Relaxed structures: Cmcm Pd3S(001) on Fm-3m Al(111)

7 cells of Pd3S(001) on 20 of Al(111), with [3-10] along [10-1]; the film is strained by +1.2% and −2.0% in the plane and +0.5% along its normal. The learned potential PET-MAD placed the film on the substrate, for up to three pairs of terminations. DFT then relaxed up to 6 Å on each side of the interface, with the rest of the substrate held and the rest of the film rigid, and the same atoms of each slab alone.

The interface (120 Al, 84 Pd and 28 S atoms), relaxed in r2SCAN+rVV10:
232
Lattice="-11.2508 0 0 4.219 -12.1793 0 0 0 38.4" pbc="T T F"
Al -5.627 -11.376 6.939
Al -2.814 -11.376 6.939
Al -0.002 -11.376 6.939
Al 2.811 -11.376 6.939
Al -7.034 -8.941 6.939
Al -4.221 -8.941 6.939
Al -1.408 -8.941 6.939
Al 1.405 -8.941 6.939
Al -8.44 -6.505 6.939
Al -5.627 -6.505 6.939
Al -2.814 -6.505 6.939
Al -0.002 -6.505 6.939
Al -7.034 -4.069 6.939
Al -4.221 -4.069 6.939
Al -1.408 -4.069 6.939
Al 1.405 -4.069 6.939
Al -8.44 -1.633 6.939
Al -5.627 -1.633 6.939
Al -2.814 -1.633 6.939
Al -0.002 -1.633 6.939
Al -7.03 -10.559 9.257
Al -4.217 -10.559 9.257
Al -1.405 -10.559 9.257
Al 1.408 -10.559 9.257
Al -5.624 -8.124 9.257
Al -2.811 -8.124 9.257
Al 0.002 -8.124 9.257
Al 2.814 -8.124 9.257
Al -7.03 -5.688 9.257
Al -4.217 -5.688 9.257
Al -1.405 -5.688 9.257
Al 1.408 -5.688 9.257
Al -8.437 -3.252 9.257
Al -5.624 -3.252 9.257
Al -2.811 -3.252 9.257
Al 0.002 -3.252 9.257
Al -9.843 -0.816 9.257
Al -7.03 -0.816 9.257
Al -4.217 -0.816 9.257
Al -1.405 -0.816 9.257
Al -5.625 -9.743 11.554
Al -2.813 -9.743 11.554
Al 0 -9.743 11.554
Al 2.813 -9.743 11.554
Al -7.032 -7.308 11.554
Al -4.219 -7.308 11.554
Al -1.406 -7.308 11.554
Al 1.406 -7.308 11.554
Al -8.438 -4.872 11.554
Al -5.625 -4.872 11.554
Al -2.813 -4.872 11.554
Al 0 -4.872 11.554
Al -9.844 -2.436 11.554
Al -7.032 -2.436 11.554
Al -4.219 -2.436 11.554
Al -1.406 -2.436 11.554
Al -8.438 0 11.554
Al -5.625 0 11.554
Al -2.813 0 11.554
Al 0 0 11.554
Al -5.625 -11.367 13.85
Al -2.813 -11.367 13.85
Al 0 -11.367 13.85
Al 2.813 -11.367 13.85
Al -7.032 -8.931 13.85
Al -4.219 -8.931 13.85
Al -1.406 -8.931 13.85
Al 1.406 -8.931 13.85
Al -8.438 -6.496 13.85
Al -5.625 -6.496 13.85
Al -2.813 -6.496 13.85
Al 0 -6.496 13.85
Al -7.032 -4.06 13.85
Al -4.219 -4.06 13.85
Al -1.406 -4.06 13.85
Al 1.406 -4.06 13.85
Al -8.438 -1.624 13.85
Al -5.625 -1.624 13.85
Al -2.813 -1.624 13.85
Al 0 -1.624 13.85
Al -1.349 -10.466 16.08
Al -8.416 -8.16 16.128
Al -5.595 -8.17 16.075
Al -7.104 -5.682 16.137
Al -4.214 -5.662 16.114
Al -5.694 -3.289 16.114
Al 0.013 -3.269 16.142
Al -6.999 -0.865 16.058
Al -9.9 -0.849 16.11
Al -6.994 -10.581 16.235
Al -4.143 -10.554 16.236
Al 1.424 -10.568 16.237
Al -2.771 -8.133 16.202
Al 0.007 -8.059 16.25
Al 1.415 -5.662 16.18
Al -2.841 -3.24 16.162
Al -4.191 -0.816 16.221
Al -1.412 -5.669 16.264
Al -1.416 -0.782 16.352
Al -8.484 -3.211 16.632
Al -1.517 -11.978 18.172
Al -8.383 -0.31 18.173
Al -6.85 -7.486 18.298
Al -4.246 -7.306 18.266
Al 1.588 -7.375 18.41
Al -5.792 -4.944 18.352
Al -1.329 -2.6 18.412
Al 2.869 -10.011 18.541
Al -0.001 -9.685 18.509
Al -3.107 -4.769 18.537
Al -4.926 -2.394 18.483
Al -5.506 -10.133 18.585
Al 0.738 -4.412 18.585
Al -1.032 -6.908 18.787
Al 0.121 -0.352 18.762
Al -3.155 -0.188 19.294
Al -2.864 -9.347 19.457
Al -8.67 -2.707 19.538
Al -7.975 -5.436 19.77
Pd -3.097 -2.565 20.006
Pd -1.303 -4.668 20.123
Pd -8.123 -8.058 20.234
Pd -2.98 -6.887 20.237
Pd -1.143 -10.986 20.341
Pd -5.288 -8.416 20.261
Pd 0.171 -2.332 20.345
Al -6.648 -1.053 20.272
Pd 0.962 -6.129 20.4
Pd -6.328 -3.603 20.355
Pd -9.116 -0.317 20.434
Pd -7.031 -10.761 20.567
Pd 1.475 -10.257 20.558
Pd -5.143 -5.779 21.844
S -1.16 -0.68 21.795
Pd -2.824 -9.351 21.924
S -0.266 -9.232 21.935
Pd -3.517 -0.557 21.852
S 1.118 -4.072 22.019
S -4.824 -10.712 22.09
S -6.754 -7.399 22.083
Pd -1.047 -7.089 22.096
Pd -8.384 -2.501 22.059
Pd -8.142 -5.501 22.174
S -2.748 -5.465 22.202
S -5.596 -1.946 22.25
Pd -2.782 -12.122 22.364
Pd -3.807 -3.446 22.368
Pd 1.572 -7.999 22.514
Pd -7.424 -9.125 23.417
Pd -0.634 -10.816 23.486
Pd -3.509 -7.22 23.531
Pd -6.336 -3.808 23.521
Pd -1.809 -2.062 23.505
Pd -9.403 -0.32 23.537
Pd 0.639 -5.589 23.637
Pd 1.287 -12.14 25.021
S 3.123 -10.628 25.019
Pd -1.559 -8.649 25.045
Pd -3.047 -11.056 25.093
Pd 1.192 -9.351 25.096
S -3.911 -8.89 25.087
Pd -5.836 -7.56 25.148
Pd -8.556 -6.945 25.065
S -6.721 -5.42 25.12
Pd -4.359 -5.123 25.144
Pd -8.668 -4.125 25.094
S -2.464 -3.653 25.113
Pd -4.418 -2.342 25.099
S -9.549 -1.958 25.119
Pd -7.205 -1.667 25.09
S -5.308 -0.196 25.145
Pd -5.744 -10.36 25.216
S 0.298 -7.215 25.204
Pd -1.643 -5.833 25.199
Pd -0.108 -3.413 25.204
Pd -0.251 -0.59 25.258
Pd -0.662 -10.762 26.705
Pd -7.693 -9.023 26.705
Pd -3.474 -7.283 26.705
Pd 0.745 -5.543 26.705
Pd -6.287 -3.803 26.705
Pd -2.068 -2.063 26.705
Pd -9.1 -0.323 26.705
Pd -6.82 -11.174 28.294
S -4.438 -10.888 28.273
Pd 1.71 -10.503 28.285
Pd -2.601 -9.434 28.294
S -0.219 -9.149 28.273
Pd -5.322 -8.763 28.285
Pd 1.618 -7.694 28.294
S -7.251 -7.409 28.273
Pd -1.103 -7.023 28.285
Pd -5.414 -5.954 28.294
S -3.032 -5.669 28.273
Pd -8.135 -5.283 28.285
Pd -1.194 -4.214 28.294
S 1.187 -3.929 28.273
Pd -3.916 -3.543 28.285
Pd -8.226 -2.474 28.294
S -5.845 -2.189 28.273
Pd 0.303 -1.803 28.285
Pd -4.007 -0.734 28.294
S -1.625 -0.449 28.273
Pd -6.728 -0.064 28.285
Pd -0.647 -10.732 29.877
Pd -7.679 -8.992 29.877
Pd -3.46 -7.252 29.877
Pd 0.759 -5.512 29.877
Pd -6.272 -3.772 29.877
Pd -2.053 -2.032 29.877
Pd -9.085 -0.292 29.877
Pd 1.311 -11.993 31.345
Pd -3.002 -10.927 31.304
Pd -5.72 -10.253 31.345
Pd 1.218 -9.187 31.304
Pd -1.501 -8.514 31.345
Pd -5.814 -7.447 31.304
Pd -8.533 -6.774 31.345
Pd -1.595 -5.708 31.304
Pd -4.314 -5.034 31.345
Pd -8.627 -3.968 31.304
Pd -0.095 -3.294 31.345
Pd -4.408 -2.228 31.304
Pd -7.127 -1.554 31.345
Pd -0.189 -0.488 31.304
S 3.145 -10.558 31.552
S -3.887 -8.818 31.552
S 0.332 -7.078 31.552
S -6.699 -5.338 31.552
S -2.48 -3.599 31.552
S -9.512 -1.859 31.552
S -5.293 -0.119 31.552

The strained slab of Cmcm Pd3S(001) alone (84 Pd and 28 S atoms), relaxed in r2SCAN+rVV10:
112
Lattice="-11.2508 0 0 4.219 -12.1793 0 0 0 24" pbc="T T F"
Pd -4.062 -7.965 6.516
Pd -1.26 -7.736 6.557
Pd -0.844 -5.011 6.597
Pd -9.553 -1.039 6.574
Pd 0.822 -11.974 6.82
Pd -2.504 -2.697 6.813
S -0.321 -9.885 6.915
Pd 1.258 -6.821 6.864
Pd 2.021 -9.434 7.02
S -2.854 -6.141 7.076
Pd -4.541 -4.561 7.221
S -4.437 -11.299 7.333
S -7.749 -7.65 7.291
S 1.325 -4.476 7.304
S -6.143 -2.787 7.308
S -1.328 -0.806 7.401
Pd -6.892 -11.194 7.525
Pd -2.517 -9.939 7.739
Pd -6.876 -0.538 7.851
Pd -8.347 -2.923 8.024
Pd 0.057 -2.695 8.029
Pd -5.783 -6.859 8.267
Pd -4.503 -1.731 8.414
Pd -8.168 -5.671 8.47
Pd -5.024 -9.506 8.629
Pd 0.079 -8.447 8.814
Pd -2.342 -4.625 8.838
Pd 2.148 -11.336 9.011
Pd -3.179 -7.377 9.133
Pd -0.633 -11.209 9.246
Pd -7.655 -8.915 9.262
Pd 0.428 -5.456 9.269
Pd -6.178 -4.015 9.334
Pd -9.288 -0.394 9.29
Pd -2.076 -1.903 9.493
Pd -3.054 -11.11 10.747
S 0.306 -7.213 10.82
Pd -7.196 -1.753 10.78
S 3.22 -10.599 10.914
S -3.864 -8.867 10.856
Pd -4.317 -5.271 10.911
Pd -8.689 -4.132 10.873
Pd -1.526 -8.754 11.024
Pd -5.846 -7.608 10.99
Pd -8.628 -6.952 11.003
S -6.75 -5.472 11.032
S -2.513 -3.734 10.978
Pd -0.142 -3.413 11.001
S -9.568 -1.96 10.977
S -5.381 -0.286 11.023
Pd -5.724 -10.404 11.111
Pd 1.202 -9.419 11.081
Pd -4.5 -2.446 11.069
Pd -0.258 -0.59 11.076
Pd -1.622 -5.951 11.168
Pd -3.036 -0.019 11.319
Pd -0.681 -10.824 12.585
Pd -7.713 -9.084 12.585
Pd -3.494 -7.344 12.585
Pd 0.725 -5.604 12.585
Pd -6.307 -3.864 12.585
Pd -2.088 -2.124 12.585
Pd -9.119 -0.385 12.585
Pd -6.839 -11.235 14.175
S -4.458 -10.95 14.153
Pd 1.69 -10.564 14.165
Pd -2.62 -9.495 14.175
S -0.239 -9.21 14.153
Pd -5.342 -8.824 14.165
Pd 1.599 -7.755 14.175
S -7.27 -7.47 14.153
Pd -1.123 -7.084 14.165
Pd -5.433 -6.015 14.175
S -3.051 -5.73 14.153
Pd -8.155 -5.345 14.165
Pd -1.214 -4.276 14.175
S 1.168 -3.99 14.153
Pd -3.935 -3.605 14.165
Pd -8.246 -2.536 14.175
S -5.864 -2.25 14.153
Pd 0.284 -1.865 14.165
Pd -4.027 -0.796 14.175
S -1.645 -0.51 14.153
Pd -6.748 -0.125 14.165
Pd -0.667 -10.793 15.758
Pd -7.698 -9.053 15.758
Pd -3.479 -7.314 15.758
Pd 0.74 -5.574 15.758
Pd -6.292 -3.834 15.758
Pd -2.073 -2.094 15.758
Pd -9.105 -0.354 15.758
Pd 1.292 -12.055 17.226
Pd -3.021 -10.989 17.184
Pd -5.74 -10.315 17.226
Pd 1.198 -9.249 17.184
Pd -1.521 -8.575 17.226
Pd -5.834 -7.509 17.184
Pd -8.553 -6.835 17.226
Pd -1.615 -5.769 17.184
Pd -4.334 -5.095 17.226
Pd -8.647 -4.029 17.184
Pd -0.115 -3.355 17.226
Pd -4.427 -2.289 17.184
Pd -7.146 -1.615 17.226
Pd -0.208 -0.549 17.184
S 3.125 -10.62 17.432
S -3.906 -8.88 17.432
S 0.313 -7.14 17.432
S -6.719 -5.4 17.432
S -2.5 -3.66 17.432
S -9.532 -1.92 17.432
S -5.313 -0.18 17.432

The interface (120 Al, 84 Pd and 28 S atoms), relaxed in r2SCAN+rVV10:
232
Lattice="-11.2508 0 0 4.219 -12.1793 0 0 0 38.4" pbc="T T F"
Al -5.627 -11.376 6.677
Al -2.814 -11.376 6.677
Al -0.002 -11.376 6.677
Al 2.811 -11.376 6.677
Al -7.034 -8.941 6.677
Al -4.221 -8.941 6.677
Al -1.408 -8.941 6.677
Al 1.405 -8.941 6.677
Al -8.44 -6.505 6.677
Al -5.627 -6.505 6.677
Al -2.814 -6.505 6.677
Al -0.002 -6.505 6.677
Al -7.034 -4.069 6.677
Al -4.221 -4.069 6.677
Al -1.408 -4.069 6.677
Al 1.405 -4.069 6.677
Al -8.44 -1.633 6.677
Al -5.627 -1.633 6.677
Al -2.814 -1.633 6.677
Al -0.002 -1.633 6.677
Al -7.03 -10.559 8.996
Al -4.217 -10.559 8.996
Al -1.405 -10.559 8.996
Al 1.408 -10.559 8.996
Al -5.624 -8.124 8.996
Al -2.811 -8.124 8.996
Al 0.002 -8.124 8.996
Al 2.814 -8.124 8.996
Al -7.03 -5.688 8.996
Al -4.217 -5.688 8.996
Al -1.405 -5.688 8.996
Al 1.408 -5.688 8.996
Al -8.437 -3.252 8.996
Al -5.624 -3.252 8.996
Al -2.811 -3.252 8.996
Al 0.002 -3.252 8.996
Al -9.843 -0.816 8.996
Al -7.03 -0.816 8.996
Al -4.217 -0.816 8.996
Al -1.405 -0.816 8.996
Al -5.625 -9.743 11.292
Al -2.813 -9.743 11.292
Al 0 -9.743 11.292
Al 2.813 -9.743 11.292
Al -7.032 -7.308 11.292
Al -4.219 -7.308 11.292
Al -1.406 -7.308 11.292
Al 1.406 -7.308 11.292
Al -8.438 -4.872 11.292
Al -5.625 -4.872 11.292
Al -2.813 -4.872 11.292
Al 0 -4.872 11.292
Al -9.844 -2.436 11.292
Al -7.032 -2.436 11.292
Al -4.219 -2.436 11.292
Al -1.406 -2.436 11.292
Al -8.438 0 11.292
Al -5.625 0 11.292
Al -2.813 0 11.292
Al 0 0 11.292
Al -5.625 -11.367 13.589
Al -2.813 -11.367 13.589
Al 0 -11.367 13.589
Al 2.813 -11.367 13.589
Al -7.032 -8.931 13.589
Al -4.219 -8.931 13.589
Al -1.406 -8.931 13.589
Al 1.406 -8.931 13.589
Al -8.438 -6.496 13.589
Al -5.625 -6.496 13.589
Al -2.813 -6.496 13.589
Al 0 -6.496 13.589
Al -7.032 -4.06 13.589
Al -4.219 -4.06 13.589
Al -1.406 -4.06 13.589
Al 1.406 -4.06 13.589
Al -8.438 -1.624 13.589
Al -5.625 -1.624 13.589
Al -2.813 -1.624 13.589
Al 0 -1.624 13.589
Al 1.38 -10.549 15.849
Al -5.674 -8.107 15.827
Al -1.437 -5.702 15.847
Al -7.077 -10.589 15.889
Al -1.447 -10.519 15.903
Al -2.874 -8.132 15.92
Al 1.447 -5.698 15.926
Al -4.221 -5.648 15.855
Al -8.39 -3.292 15.863
Al -5.561 -3.281 15.852
Al -2.753 -3.247 15.895
Al 0.002 -3.209 15.934
Al -9.824 -0.82 15.856
Al -7.054 -0.764 15.936
Al -4.199 -0.789 15.863
Al -4.248 -10.536 15.952
Al -0.008 -8.087 15.971
Al 2.805 -8.114 16.036
Al -1.422 -0.829 16.079
Al -6.983 -5.699 16.327
Al -4.532 -7.143 18.021
Al -0.094 -4.973 18.001
Al -6.799 -2.528 18.013
Al -1.366 -12.105 18.13
Al -5.897 -9.549 18.101
Al -9.504 -2.439 18.111
Al -4.034 -2.273 18.061
Al 2.568 -10.661 18.188
Al -0.009 -9.765 18.17
Al -1.689 -7.445 18.212
Al -2.889 -4.791 18.205
Al -10.864 -0.082 18.177
Al -4.046 -11.822 18.378
Al -8.732 -5.142 18.452
Al -8.152 -7.942 18.757
Al -1.117 -2.381 18.768
Al -6.293 -5.436 19.403
Al 0.766 -7.201 19.857
Pd 0.828 -3.753 19.939
Al -3.636 -8.93 19.995
Pd -1.266 -5.708 19.999
Pd -7.679 -3.449 20.041
Pd -5.476 -1.63 19.991
Al -3.513 -0.119 20.043
Pd 1.615 -9.625 20.148
Pd -6.023 -7.887 20.055
Pd -3.998 -5.993 20.101
Pd -9.53 -1.073 20.136
Pd -1.096 -0.106 20.062
Pd -2.537 -11.22 20.193
Pd -1.094 -8.812 20.173
Pd -3.094 -3.158 20.174
Pd -5.455 -10.595 20.254
Pd -8.278 -6.266 20.717
S -5.321 -4.056 21.082
S -0.908 -2.408 21.213
S -7.426 -9.447 21.39
S -7.43 -1.079 21.449
S -0.254 -10.815 21.552
S -2.694 -7.421 21.59
S 0.707 -5.617 21.661
Pd -5.859 -5.958 22.328
Pd -7.113 -11.428 22.444
Pd -3.015 -9.562 22.446
Pd 1.102 -7.79 22.416
Pd -4.27 -0.779 22.449
Pd -1.607 -4.245 22.493
Pd -8.741 -2.621 22.475
Pd -8.063 -9.095 23.804
Pd -6.716 -1.073 23.865
Pd -5.362 -9.77 24.043
S -6.198 -7.579 23.969
Pd -3.858 -7.358 23.965
Pd -8.162 -6.328 23.997
Pd -6.666 -3.891 24.045
S -4.78 -2.427 24.043
Pd 1.74 -11.526 24.125
S -3.45 -11.12 24.072
Pd -1.028 -10.841 24.119
S 0.839 -9.384 24.127
S -2.025 -5.863 24.121
Pd 0.366 -5.628 24.116
Pd -3.963 -4.581 24.074
S -9.001 -4.181 24.121
Pd -2.435 -2.157 24.111
S -0.579 -0.729 24.117
Pd -9.453 -0.428 24.148
Pd -1.118 -8.028 24.154
Pd 0.291 -2.849 24.164
Pd -7.168 -11.25 25.656
Pd -2.949 -9.51 25.656
Pd 1.27 -7.77 25.656
Pd -5.762 -6.03 25.656
Pd -1.543 -4.29 25.656
Pd -8.575 -2.55 25.656
Pd -4.356 -0.81 25.656
Pd -2.075 -11.658 27.235
S 0.307 -11.368 27.228
Pd -4.798 -10.986 27.232
Pd 2.144 -9.918 27.235
S -6.725 -9.628 27.228
Pd -0.579 -9.246 27.232
Pd -4.887 -8.178 27.235
S -2.506 -7.888 27.228
Pd -7.611 -7.506 27.232
Pd -0.668 -6.438 27.235
S 1.714 -6.148 27.228
Pd -3.392 -5.767 27.232
Pd -7.7 -4.698 27.235
S -5.318 -4.408 27.228
Pd 0.827 -4.027 27.232
Pd -3.481 -2.958 27.235
S -1.099 -2.668 27.228
Pd -6.205 -2.287 27.232
Pd -10.513 -1.218 27.235
S -8.131 -0.928 27.228
Pd -1.986 -0.547 27.232
Pd -7.165 -11.24 28.816
Pd -2.946 -9.5 28.816
Pd 1.273 -7.76 28.816
Pd -5.759 -6.02 28.816
Pd -1.54 -4.28 28.816
Pd -8.571 -2.54 28.816
Pd -4.352 -0.8 28.816
Pd 1.739 -11.457 30.348
Pd -0.985 -10.774 30.337
Pd -5.293 -9.717 30.348
Pd -8.016 -9.035 30.337
Pd -1.074 -7.977 30.348
Pd -3.797 -7.295 30.337
Pd -8.106 -6.237 30.348
Pd 0.422 -5.555 30.337
Pd -3.887 -4.497 30.348
Pd -6.61 -3.815 30.337
Pd 0.332 -2.757 30.348
Pd -2.391 -2.075 30.337
Pd -6.699 -1.017 30.348
Pd -9.422 -0.335 30.337
S -3.373 -11.106 30.478
S 0.846 -9.366 30.478
S -6.185 -7.626 30.478
S -1.966 -5.886 30.478
S -8.998 -4.146 30.478
S -4.779 -2.406 30.478
S -0.56 -0.666 30.478
Pd -7.123 -11.129 31.82
Pd -2.904 -9.389 31.82
Pd 1.315 -7.649 31.82
Pd -5.716 -5.909 31.82
Pd -1.497 -4.169 31.82
Pd -8.529 -2.429 31.82
Pd -4.31 -0.689 31.82

The strained slab of Cmcm Pd3S(001) alone (84 Pd and 28 S atoms), relaxed in r2SCAN+rVV10:
112
Lattice="-11.2508 0 0 4.219 -12.1793 0 0 0 25.6" pbc="T T F"
S 0.261 -11.578 7.232
S -6.771 -9.838 7.232
S -2.552 -8.098 7.232
S 1.667 -6.358 7.232
S -5.365 -4.618 7.232
S -1.146 -2.879 7.232
S -8.178 -1.138 7.232
Pd -2.125 -11.874 7.586
Pd -4.828 -11.194 7.61
Pd 2.094 -10.134 7.586
Pd -0.609 -9.454 7.61
Pd -4.937 -8.394 7.586
Pd -7.64 -7.714 7.61
Pd -0.719 -6.654 7.588
Pd -3.421 -5.974 7.609
Pd -7.75 -4.914 7.586
Pd 0.797 -4.235 7.612
Pd -3.531 -3.174 7.585
Pd -6.234 -2.494 7.61
Pd -10.563 -1.435 7.587
Pd -2.015 -0.755 7.61
Pd -7.188 -11.372 8.979
Pd -2.969 -9.632 8.979
Pd 1.251 -7.893 8.98
Pd -5.781 -6.152 8.979
Pd -1.563 -4.412 8.979
Pd -8.594 -2.673 8.979
Pd -4.375 -0.933 8.979
Pd 1.7 -11.606 10.504
Pd -1.02 -10.929 10.508
Pd -5.332 -9.866 10.504
Pd -8.052 -9.189 10.508
Pd -1.112 -8.126 10.504
Pd -3.833 -7.449 10.508
Pd -8.144 -6.386 10.505
Pd 0.386 -5.709 10.507
Pd -3.925 -4.647 10.505
Pd -6.646 -3.969 10.507
Pd 0.294 -2.907 10.504
Pd -2.427 -2.229 10.508
Pd -6.738 -1.167 10.505
Pd -9.458 -0.489 10.508
S -3.389 -11.195 10.607
S 0.831 -9.455 10.608
S -6.201 -7.715 10.607
S -1.982 -5.975 10.608
S -9.014 -4.235 10.607
S -4.795 -2.495 10.607
S -0.576 -0.755 10.607
Pd -7.166 -11.292 12.146
Pd -2.947 -9.552 12.146
Pd 1.272 -7.812 12.146
Pd -5.76 -6.072 12.146
Pd -1.541 -4.332 12.146
Pd -8.572 -2.592 12.146
Pd -4.353 -0.852 12.146
Pd -2.072 -11.7 13.724
S 0.31 -11.41 13.718
Pd -4.796 -11.028 13.722
Pd 2.147 -9.96 13.724
S -6.722 -9.67 13.718
Pd -0.577 -9.288 13.722
Pd -4.885 -8.22 13.724
S -2.503 -7.93 13.718
Pd -7.609 -7.548 13.722
Pd -0.666 -6.48 13.724
S 1.716 -6.19 13.718
Pd -3.389 -5.809 13.722
Pd -7.697 -4.74 13.724
S -5.316 -4.45 13.718
Pd 0.83 -4.069 13.722
Pd -3.478 -3 13.724
S -1.097 -2.71 13.718
Pd -6.202 -2.329 13.722
Pd -10.51 -1.26 13.724
S -8.128 -0.97 13.718
Pd -1.983 -0.589 13.722
Pd -7.163 -11.282 15.305
Pd -2.944 -9.542 15.305
Pd 1.276 -7.802 15.305
Pd -5.756 -6.062 15.305
Pd -1.537 -4.322 15.305
Pd -8.569 -2.582 15.305
Pd -4.35 -0.843 15.305
Pd 1.741 -11.499 16.838
Pd -0.982 -10.816 16.827
Pd -5.291 -9.759 16.838
Pd -8.014 -9.077 16.827
Pd -1.071 -8.019 16.838
Pd -3.795 -7.337 16.827
Pd -8.103 -6.279 16.838
Pd 0.424 -5.597 16.827
Pd -3.884 -4.539 16.838
Pd -6.607 -3.857 16.827
Pd 0.335 -2.799 16.838
Pd -2.388 -2.117 16.827
Pd -6.697 -1.059 16.838
Pd -9.42 -0.377 16.827
S -3.37 -11.148 16.968
S 0.849 -9.408 16.968
S -6.183 -7.668 16.968
S -1.964 -5.928 16.968
S -8.996 -4.188 16.968
S -4.777 -2.448 16.968
S -0.557 -0.708 16.968
Pd -7.12 -11.171 18.31
Pd -2.901 -9.431 18.31
Pd 1.318 -7.691 18.31
Pd -5.714 -5.951 18.31
Pd -1.495 -4.211 18.31
Pd -8.527 -2.471 18.31
Pd -4.307 -0.731 18.31
